Relaxed structures: Pm-3m AuZn(100) on Pnma CuSbS2(001)

7 cells of AuZn(100) on 3 of CuSbS2(001), with [012] along [1-10]; the film is strained by +1.9% and −2.9% in the plane and +1.2% along its normal. The learned potential PET-MAD placed the film on the substrate, for up to three pairs of terminations. DFT then relaxed up to 6 Å on each side of the interface, with the rest of the substrate held and the rest of the film rigid, and the same atoms of each slab alone.

The interface (28 Au, 24 Cu, 48 S, 24 Sb and 28 Zn atoms), relaxed in r2SCAN+rVV10:
152
Lattice="3.7688 6.0424 0 -7.5376 6.0424 0 0 0 53.76" pbc="T T F"
S -2.828 2.344 7.09
S 0.941 2.344 7.09
S -2.828 8.387 7.09
Cu -2.824 4.447 7.756
Cu 0.945 4.447 7.756
Cu -2.824 10.49 7.756
S -4.709 5.472 8.182
S -0.94 5.472 8.182
S 2.829 5.472 8.182
Sb -0.942 1.808 8.733
Sb -4.711 7.851 8.733
Sb -0.942 7.851 8.733
Sb -2.829 4.441 10.715
Sb 0.94 4.441 10.715
Sb -2.829 10.484 10.715
S -6.596 6.83 11.175
S -2.827 6.83 11.175
S 0.942 6.83 11.175
Cu -0.942 1.506 12.241
Cu -4.711 7.549 12.241
Cu -0.942 7.549 12.241
S -4.711 3.78 12.327
S -0.942 3.78 12.327
S -4.711 9.822 12.327
S -0.942 0.758 14.394
S -4.711 6.801 14.394
S -0.942 6.801 14.394
Cu -4.711 4.527 14.48
Cu -0.942 4.527 14.48
Cu -4.711 10.57 14.48
S -2.827 3.773 15.564
S 0.942 3.773 15.564
S -2.827 9.816 15.564
Sb -6.595 7.412 16.048
Sb -2.827 7.412 16.048
Sb 0.942 7.412 16.048
Sb -4.711 4.672 17.881
Sb -0.942 4.672 17.881
Sb 2.827 4.672 17.881
S -0.942 2.269 18.365
S -4.711 8.311 18.365
S -0.942 8.311 18.365
Cu 0.942 1.515 19.449
Cu -2.827 7.557 19.449
Cu 0.942 7.557 19.449
S -2.827 5.284 19.535
S 0.942 5.284 19.535
S -2.827 11.327 19.535
S 0.942 2.263 21.602
S -2.827 8.305 21.602
S 0.942 8.305 21.602
Cu -2.827 4.536 21.688
Cu 0.942 4.536 21.688
Cu -2.827 10.579 21.688
S -4.711 5.29 22.771
S -0.942 5.29 22.771
S 2.827 5.29 22.771
Sb -0.942 1.651 23.256
Sb -4.711 7.694 23.256
Sb -0.942 7.694 23.256
Sb -2.827 4.391 25.089
Sb 0.942 4.391 25.089
Sb -2.827 10.434 25.089
S -6.595 6.795 25.573
S -2.827 6.795 25.573
S 0.942 6.795 25.573
Cu -0.942 1.506 26.656
S -4.711 3.78 26.743
S -0.942 3.78 26.743
Cu -4.711 7.549 26.656
Cu -0.942 7.549 26.656
S -4.711 9.822 26.743
S -0.942 0.758 28.809
S -4.711 6.801 28.809
S -0.942 6.801 28.809
Cu -4.711 4.527 28.895
Cu -0.942 4.527 28.895
Cu -4.711 10.57 28.895
S -2.81 3.775 29.942
S 0.939 3.761 29.881
S -2.813 9.826 29.945
Sb -2.837 7.428 30.443
Sb 0.935 7.424 30.439
Sb -6.591 7.443 30.456
Sb 2.848 4.848 32.123
Sb -4.603 4.767 32.155
Sb -0.799 4.698 32.341
S -4.741 8.501 32.741
S -0.852 8.47 32.868
S -0.915 2.403 33.208
S -6.565 5.568 33.689
S -2.754 5.582 33.782
Cu -2.81 7.906 33.858
S 1.003 5.45 34.003
Cu -6.332 7.887 34.357
Cu 0.836 8.001 34.375
Zn -0.953 2.262 35.832
Zn 1.656 3.904 35.893
Zn -2.501 4.72 35.932
Zn -4.111 7.468 35.873
Zn -1.802 8.882 35.901
Zn -3.263 11.379 35.943
Zn -0.195 6.342 36.027
Au 0.521 8.571 37.043
Au -6.377 7.631 37.079
Au -4.755 5.121 37.188
Au 2.207 6.047 37.371
Au -0.462 4.26 37.5
Au -3.777 9.497 37.603
Au -2.233 6.78 37.656
Zn -1.047 2.101 38.944
Zn -6.861 5.698 38.941
Zn -1.451 9.034 38.932
Zn 1.596 3.759 39.042
Zn -2.747 4.503 38.958
Zn 0.097 6.534 38.981
Zn -4.444 7.28 38.994
Au -0.546 4.336 40.536
Au 2.232 5.96 40.528
Au -4.802 5.12 40.555
Au -2.16 6.857 40.579
Au -3.686 9.481 40.556
Au -6.473 7.731 40.659
Au 0.592 8.553 40.655
Zn -1.046 2.111 42.149
Zn 1.646 3.837 42.149
Zn -2.661 4.701 42.149
Zn 0.031 6.427 42.149
Zn -4.277 7.29 42.149
Zn -1.585 9.017 42.149
Zn -3.2 11.606 42.149
Au -0.508 4.269 43.709
Au -4.815 5.133 43.709
Au 2.184 5.996 43.709
Au -2.123 6.859 43.709
Au -6.43 7.722 43.709
Au 0.569 8.585 43.709
Au -3.738 9.449 43.709
Zn -1.053 2.106 45.373
Zn 1.639 3.832 45.373
Zn -2.668 4.695 45.373
Zn 0.024 6.422 45.373
Zn -4.283 7.285 45.373
Zn -1.591 9.011 45.373
Zn -3.206 11.601 45.373
Au -0.518 4.26 46.803
Au -4.825 5.123 46.803
Au 2.174 5.987 46.803
Au -2.133 6.85 46.803
Au -6.44 7.713 46.803
Au 0.559 8.576 46.803
Au -3.748 9.439 46.803

The strained slab of Pm-3m AuZn(100) alone (28 Au and 28 Zn atoms), relaxed in r2SCAN+rVV10:
56
Lattice="3.7688 6.0424 0 -7.5376 6.0424 0 0 0 25.6" pbc="T T F"
Zn -3.217 8.733 7.1
Zn -4.773 6.898 7.667
Au -0.738 8.965 7.661
Zn -2.959 11.104 7.653
Zn -2.691 4.691 7.841
Zn 1.945 3.437 7.889
Zn -0.161 6.463 7.95
Zn -2.082 2.206 8.118
Au 0.388 1.448 8.304
Au -0.439 4.111 8.996
Au -2.469 6.968 8.966
Au 2.072 5.792 9.071
Au -4.803 5.074 9.529
Au -3.66 9.563 9.757
Zn -1.26 8.72 10.562
Zn -1.014 2.122 10.706
Zn -2.488 4.631 10.736
Zn -7.005 5.914 10.709
Zn -0.037 6.321 10.737
Zn 1.53 3.805 10.844
Zn -4.328 7.289 10.898
Au 2.179 6.02 12.334
Au 0.628 8.552 12.326
Au -4.797 5.039 12.404
Au -2.115 6.844 12.378
Au -6.422 7.743 12.418
Au -0.514 4.276 12.452
Au -3.702 9.487 12.532
Zn -1.025 2.11 13.961
Zn 1.667 3.836 13.961
Zn -2.64 4.699 13.961
Zn 0.052 6.426 13.961
Zn -4.255 7.289 13.961
Zn -1.563 9.015 13.961
Zn -3.178 11.605 13.961
Au -0.486 4.268 15.52
Au -4.794 5.131 15.52
Au 2.206 5.994 15.52
Au -2.102 6.857 15.52
Au -6.409 7.721 15.52
Au 0.59 8.584 15.52
Au -3.717 9.447 15.52
Zn -1.031 2.104 17.185
Zn 1.661 3.831 17.185
Zn -2.646 4.694 17.185
Zn 0.046 6.42 17.185
Zn -4.262 7.283 17.185
Zn -1.57 9.01 17.185
Zn -3.185 11.6 17.185
Au -0.496 4.258 18.614
Au -4.803 5.122 18.614
Au 2.196 5.985 18.614
Au -2.111 6.848 18.614
Au -6.419 7.711 18.614
Au 0.581 8.575 18.614
Au -3.727 9.438 18.614

The interface (28 Au, 24 Cu, 48 S, 24 Sb and 28 Zn atoms), relaxed in r2SCAN+rVV10:
152
Lattice="3.7688 6.0424 0 -7.5376 6.0424 0 0 0 53.76" pbc="T T F"
Sb -2.821 4.495 7.011
Sb 0.948 4.495 7.011
Sb -2.821 10.537 7.011
S -6.591 6.824 7.39
S -2.822 6.824 7.39
S 0.947 6.824 7.39
Cu -0.935 1.495 8.458
Cu -4.704 7.538 8.458
Cu -0.935 7.538 8.458
S -0.938 3.757 8.588
S -4.707 9.799 8.588
S -0.938 9.799 8.588
S -0.946 0.765 10.623
S -4.715 6.808 10.623
S -0.946 6.808 10.623
Cu -4.712 4.528 10.722
Cu -0.943 4.528 10.722
Cu -4.712 10.571 10.722
S -2.827 3.773 11.781
S 0.942 3.773 11.781
S -2.827 9.816 11.781
Sb -6.595 7.412 12.265
Sb -2.827 7.412 12.265
Sb 0.942 7.412 12.265
Sb -4.711 4.672 14.098
Sb -0.942 4.672 14.098
Sb 2.827 4.672 14.098
S -0.942 2.269 14.583
S -4.711 8.311 14.583
S -0.942 8.311 14.583
Cu 0.942 1.515 15.666
Cu -2.827 7.557 15.666
Cu 0.942 7.557 15.666
S -2.827 5.284 15.752
S 0.942 5.284 15.752
S -2.827 11.327 15.752
S 0.942 2.263 17.819
S -2.827 8.305 17.819
S 0.942 8.305 17.819
Cu -2.827 4.536 17.905
Cu 0.942 4.536 17.905
Cu -2.827 10.579 17.905
S -4.711 5.29 18.989
S -0.942 5.29 18.989
S 2.827 5.29 18.989
Sb -0.942 1.651 19.473
Sb -4.711 7.694 19.473
Sb -0.942 7.694 19.473
Sb -2.827 4.391 21.306
Sb 0.942 4.391 21.306
Sb -2.827 10.434 21.306
S -6.595 6.795 21.79
S -2.827 6.795 21.79
S 0.942 6.795 21.79
Cu -0.942 1.506 22.874
Cu -4.711 7.549 22.874
Cu -0.942 7.549 22.874
S -4.711 3.78 22.96
S -0.942 3.78 22.96
S -4.711 9.822 22.96
S -0.942 0.758 25.027
S -4.711 6.801 25.027
S -0.942 6.801 25.027
Cu -4.711 4.527 25.113
Cu -0.942 4.527 25.113
Cu -4.711 10.57 25.113
S -2.827 3.773 26.196
S 0.942 3.773 26.196
S -2.827 9.816 26.196
Sb -6.595 7.412 26.681
Sb -2.827 7.412 26.681
Sb 0.942 7.412 26.681
Sb -4.711 4.672 28.514
Sb -0.942 4.672 28.514
Sb 2.827 4.672 28.514
S -0.942 2.269 28.998
S -4.711 8.311 28.998
S -0.942 8.311 28.998
Cu -2.822 7.514 30.006
Cu -6.58 7.572 30.017
S -6.592 5.308 30.135
Cu 0.961 7.604 30.138
S -2.85 5.253 30.211
S 0.928 5.313 30.178
S 0.773 2.257 32.094
S -2.836 8.361 32.08
S 0.868 8.324 32.255
Cu -2.8 10.606 32.276
Cu 0.842 4.491 32.351
Cu -2.895 4.521 32.456
S 2.813 5.085 33.384
S -0.998 5.232 33.514
S -4.836 5.366 33.513
Sb -4.839 7.844 33.59
Sb -1.269 1.451 34.003
Sb -1.269 7.679 33.999
Zn -4.604 10.416 35.647
Zn 0.495 2.313 35.848
Zn -1.202 4.831 35.824
Zn -5.452 5.561 35.839
Zn -3.035 7.319 35.937
Zn 1.162 6.69 36.116
Zn -0.199 9.081 36.151
Au -2.602 9.593 37.168
Au 0.929 4.383 37.321
Au -0.149 0.202 37.365
Au -3.358 5.231 37.449
Au -1.706 2.791 37.471
Au -5.08 7.794 37.463
Au -0.903 6.91 37.614
Zn 1.422 6.582 38.946
Zn -5.612 5.619 38.952
Zn -0.287 9.133 38.979
Zn -4.515 10.022 38.974
Zn 0.353 2.282 39.07
Zn -1.233 4.8 39.139
Zn -2.968 7.524 39.062
Au -1.862 2.65 40.606
Au 0.934 4.441 40.589
Au -3.472 5.26 40.559
Au 3.546 6.137 40.572
Au -0.759 7.008 40.633
Au -5.077 7.825 40.639
Au -2.377 9.623 40.606
Zn 0.32 2.25 42.179
Zn -1.296 4.84 42.179
Zn -5.603 5.703 42.179
Zn 1.397 6.566 42.179
Zn -2.911 7.429 42.179
Zn -0.219 9.156 42.179
Zn -4.526 10.019 42.179
Au -1.834 2.682 43.739
Au 0.858 4.408 43.739
Au -3.449 5.271 43.739
Au 3.55 6.135 43.739
Au -0.757 6.998 43.739
Au -5.064 7.861 43.739
Au -2.372 9.588 43.739
Zn 0.313 2.245 45.403
Zn -1.302 4.834 45.403
Zn -5.609 5.697 45.403
Zn 1.39 6.561 45.403
Zn -2.917 7.424 45.403
Zn -0.225 9.15 45.403
Zn -4.532 10.014 45.403
Au -1.844 2.673 46.833
Au 0.848 4.399 46.833
Au -3.459 5.262 46.833
Au 3.54 6.125 46.833
Au -0.767 6.989 46.833
Au -5.074 7.852 46.833
Au -2.382 9.578 46.833

The interface (28 Au, 24 Cu, 48 S, 24 Sb and 28 Zn atoms), relaxed in r2SCAN+rVV10:
152
Lattice="3.7688 6.0424 0 -7.5376 6.0424 0 0 0 53.76" pbc="T T F"
Sb -2.821 4.495 6.978
Sb 0.948 4.495 6.978
Sb -2.821 10.537 6.978
S -6.591 6.824 7.357
S -2.822 6.824 7.357
S 0.947 6.824 7.357
Cu -0.935 1.495 8.425
Cu -4.704 7.538 8.425
Cu -0.935 7.538 8.425
S -0.938 3.757 8.555
S -4.707 9.799 8.555
S -0.938 9.799 8.555
S -0.946 0.765 10.591
S -4.715 6.808 10.591
S -0.946 6.808 10.591
Cu -4.712 4.528 10.689
Cu -0.943 4.528 10.689
Cu -4.712 10.571 10.689
S -2.827 3.773 11.748
S 0.942 3.773 11.748
S -2.827 9.816 11.748
Sb -6.595 7.412 12.233
Sb -2.827 7.412 12.233
Sb 0.942 7.412 12.233
Sb -4.711 4.672 14.066
Sb -0.942 4.672 14.066
Sb 2.827 4.672 14.066
S -0.942 2.269 14.55
S -4.711 8.311 14.55
S -0.942 8.311 14.55
Cu 0.942 1.515 15.633
Cu -2.827 7.557 15.633
Cu 0.942 7.557 15.633
S -2.827 5.284 15.72
S 0.942 5.284 15.72
S -2.827 11.327 15.72
S 0.942 2.263 17.786
S -2.827 8.305 17.786
S 0.942 8.305 17.786
Cu -2.827 4.536 17.872
Cu 0.942 4.536 17.872
Cu -2.827 10.579 17.872
S -4.711 5.29 18.956
S -0.942 5.29 18.956
S 2.827 5.29 18.956
Sb -0.942 1.651 19.44
Sb -4.711 7.694 19.44
Sb -0.942 7.694 19.44
Sb -2.827 4.391 21.273
Sb 0.942 4.391 21.273
Sb -2.827 10.434 21.273
S -6.595 6.795 21.757
S -2.827 6.795 21.757
S 0.942 6.795 21.757
Cu -0.942 1.506 22.841
Cu -4.711 7.549 22.841
Cu -0.942 7.549 22.841
S -4.711 3.78 22.927
S -0.942 3.78 22.927
S -4.711 9.822 22.927
S -0.942 0.758 24.994
S -4.711 6.801 24.994
S -0.942 6.801 24.994
Cu -4.711 4.527 25.08
Cu -0.942 4.527 25.08
Cu -4.711 10.57 25.08
S -2.827 3.773 26.163
S 0.942 3.773 26.163
S -2.827 9.816 26.163
Sb -6.595 7.412 26.648
Sb -2.827 7.412 26.648
Sb 0.942 7.412 26.648
Sb -4.711 4.672 28.481
Sb -0.942 4.672 28.481
Sb 2.827 4.672 28.481
S -0.942 2.269 28.965
S -4.711 8.311 28.965
S -0.942 8.311 28.965
Cu 0.951 7.549 30.034
Cu -2.821 7.586 30.042
Cu 0.95 1.541 30.073
S -6.599 5.302 30.141
S -2.829 5.31 30.109
S 0.932 5.277 30.161
S -2.78 2.323 32.116
S -2.922 8.33 32.128
S 0.945 2.317 32.173
Cu -2.768 4.56 32.249
Cu -2.83 10.569 32.305
Cu 0.949 4.57 32.384
S -4.677 5.14 33.372
S -0.977 5.288 33.419
S 2.849 5.268 33.419
Sb -1.033 1.668 33.834
Sb -4.727 7.574 33.782
Sb -0.934 7.719 33.892
Au -4.361 4.172 35.844
Au 2.696 4.717 35.874
Au -1.675 5.484 35.935
Au -3.026 8.193 35.895
Au 0.935 7.418 35.974
Au 0.06 3.047 36.115
Au -6.137 6.544 36.102
Zn 0.559 5.245 37.428
Zn -2.742 10.329 37.44
Zn -0.699 0.859 37.549
Zn -2.282 3.486 37.456
Zn -3.754 6.146 37.467
Zn -5.271 8.697 37.452
Zn -1.12 7.817 37.57
Au -0.045 3.061 39.087
Au -4.376 3.96 39.084
Au 2.658 4.764 39.092
Au -1.622 5.618 39.067
Au -5.952 6.524 39.063
Au 1.013 7.392 39.091
Au -3.271 8.227 39.136
Zn -0.579 0.893 40.661
Zn -2.205 3.501 40.652
Zn 0.507 5.221 40.661
Zn -3.8 6.076 40.665
Zn -1.121 7.805 40.685
Zn -5.439 8.671 40.67
Zn -2.739 10.413 40.669
Au -0.045 3.062 42.25
Au -4.352 3.925 42.25
Au 2.647 4.789 42.25
Au -1.66 5.652 42.25
Au -5.967 6.515 42.25
Au 1.032 7.378 42.25
Au -3.275 8.242 42.25
Zn -0.584 0.906 43.804
Zn -2.2 3.495 43.804
Zn 0.492 5.222 43.804
Zn -3.815 6.085 43.804
Zn -1.123 7.811 43.804
Zn -5.43 8.675 43.804
Zn -2.738 10.401 43.804
Au -0.048 3.061 45.425
Au -4.356 3.924 45.425
Au 2.644 4.787 45.425
Au -1.664 5.65 45.425
Au -5.971 6.514 45.425
Au 1.028 7.377 45.425
Au -3.279 8.24 45.425
Zn -0.589 0.903 46.826
Zn -2.204 3.493 46.826
Zn 0.488 5.219 46.826
Zn -3.819 6.083 46.826
Zn -1.127 7.809 46.826
Zn -5.434 8.672 46.826
Zn -2.742 10.399 46.826

The strained slab of Pm-3m AuZn(100) alone (28 Au and 28 Zn atoms), relaxed in r2SCAN+rVV10:
56
Lattice="3.7688 6.0424 0 -7.5376 6.0424 0 0 0 24" pbc="T T F"
Au -0.165 2.864 6.608
Au -4.459 4.061 6.634
Au 2.786 4.782 6.623
Au -1.682 5.746 6.647
Au -6.101 6.478 6.597
Au -3.13 8.37 6.619
Au 1.139 7.246 6.662
Zn 0.486 5.056 7.892
Zn -5.422 8.652 7.917
Zn -2.269 3.515 7.959
Zn -3.85 6.209 7.967
Zn -1.007 7.864 8.031
Zn -0.576 0.853 8.225
Zn -2.73 10.428 8.228
Au -1.639 5.659 9.649
Au -0.028 3.085 9.698
Au -4.292 3.943 9.724
Au 2.545 4.739 9.705
Au -5.881 6.572 9.726
Au 1.019 7.395 9.738
Au -3.287 8.225 9.712
Zn -0.564 0.893 11.234
Zn -2.74 10.416 11.225
Zn -2.166 3.514 11.266
Zn 0.47 5.242 11.279
Zn -3.769 6.075 11.282
Zn -1.131 7.813 11.258
Zn -5.424 8.685 11.306
Au -0.033 3.07 12.843
Au -4.341 3.933 12.843
Au 2.659 4.797 12.843
Au -1.649 5.66 12.843
Au -5.956 6.523 12.843
Au 1.043 7.386 12.843
Au -3.264 8.249 12.843
Zn -0.573 0.913 14.397
Zn -2.188 3.503 14.397
Zn 0.504 5.23 14.397
Zn -3.803 6.093 14.397
Zn -1.111 7.819 14.397
Zn -5.419 8.682 14.397
Zn -2.727 10.409 14.397
Au -0.037 3.069 16.017
Au -4.344 3.932 16.017
Au 2.655 4.795 16.017
Au -1.652 5.658 16.017
Au -5.96 6.521 16.017
Au 1.04 7.385 16.017
Au -3.267 8.248 16.017
Zn -0.577 0.911 17.419
Zn -2.192 3.501 17.419
Zn 0.5 5.227 17.419
Zn -3.808 6.09 17.419
Zn -1.116 7.817 17.419
Zn -5.423 8.68 17.419
Zn -2.731 10.406 17.419
